Relaxed crystal structures

Ta3Ge (P42/n), relaxed in r2SCAN+rVV10:
{"group": "P4_2/n", "origin": 2, "cell": {"a": 10.229, "c": 5.232}, "sites": [["Ta", "8g", 0.0375, 0.5618, 0.2352], ["Ta", "8g", 0.101, 0.2324, 0.0298], ["Ta", "8g", 0.151, 0.6648, 0.7173], ["Ge", "8g", 0.0462, 0.2214, 0.5336]]}

W3Ge (I4/mmm), relaxed in r2SCAN+rVV10:
{"group": "I4/mmm", "cell": {"a": 3.17, "c": 26.098}, "sites": [["W", "4e", 0, 0, 0.1011], ["W", "4e", 0, 0, 0.2209], ["W", "4e", 0, 0, 0.3405], ["Ge", "4e", 0, 0, 0.4534]]}

LiGe (P42/n), relaxed in r2SCAN+rVV10:
{"group": "P4_2/n", "origin": 2, "cell": {"a": 4.458, "c": 29.317}, "sites": [["Li", "8g", 0.5627, 0.004, 0.0539], ["Ge", "8g", 0.0766, -0.0051, 0.0997], ["Ge", "8g", 0.9239, 0.0151, 0.18], ["Li", "8g", 0.4383, -0.0254, 0.2226]]}

MoGaGe2 (I4/mmm), relaxed in r2SCAN+rVV10:
{"group": "I4/mmm", "cell": {"a": 3.31, "c": 23.953}, "sites": [["Mo", "4e", 0, 0, 0.1643], ["Ga", "4e", 0, 0, 0.0511], ["Ge", "4e", 0, 0, 0.2806], ["Ge", "4e", 0, 0, 0.3933]]}

GeTe (P42/ncm), relaxed in r2SCAN:
{"group": "P4_2/ncm", "origin": 2, "cell": {"a": 6.08, "c": 26.304}, "sites": [["Ge", "8i", 0.0266, 0.0266, 0.1803], ["Ge", "8i", 0.0306, 0.0306, 0.4139], ["Te", "8i", 0.0028, 0.0028, 0.6895], ["Te", "8i", 0.0039, 0.0039, 0.9236]]}

GeTe (I4/mmm), relaxed in PBEsol:
{"group": "I4/mmm", "cell": {"a": 4.179, "c": 25.579}, "sites": [["Ge", "4e", 0, 0, 0.0856], ["Ge", "4e", 0, 0, 0.3177], ["Te", "4e", 0, 0, 0.1925], ["Te", "4e", 0, 0, 0.4255]]}

HfTa2Ge (P42/n), relaxed in r2SCAN+rVV10:
{"group": "P4_2/n", "origin": 2, "cell": {"a": 10.402, "c": 5.313}, "sites": [["Ta", "8g", 0.0378, 0.5668, 0.2353], ["Hf", "8g", 0.1005, 0.2261, 0.0338], ["Ta", "8g", 0.1493, 0.6658, 0.7058], ["Ge", "8g", 0.0428, 0.2138, 0.5403]]}

La2GeTe (P42/mmc), relaxed in r2SCAN+rVV10:
{"group": "P4_2/mmc", "cell": {"a": 9.037, "c": 6.372}, "sites": [["La", "4j", 0.273, 0, 0], ["La", "4m", 0.2666, 0.5, 0], ["Ge", "4k", 0.2469, 0.5, 0.5], ["Te", "4l", 0.2459, 0, 0.5]]}

LaScGeTe (P42/mmc), relaxed in r2SCAN:
{"group": "P4_2/mmc", "cell": {"a": 8.578, "c": 6.209}, "sites": [["La", "4j", 0.2744, 0, 0], ["Sc", "4m", 0.2811, 0.5, 0], ["Ge", "4k", 0.268, 0.5, 0.5], ["Te", "4l", 0.2695, 0, 0.5]]}

La2GeSb (P42/mmc), relaxed in r2SCAN+rVV10:
{"group": "P4_2/mmc", "cell": {"a": 9.019, "c": 6.393}, "sites": [["La", "4j", 0.2586, 0, 0], ["La", "4m", 0.2578, 0.5, 0], ["Ge", "4k", 0.2512, 0.5, 0.5], ["Sb", "4l", 0.2503, 0, 0.5]]}
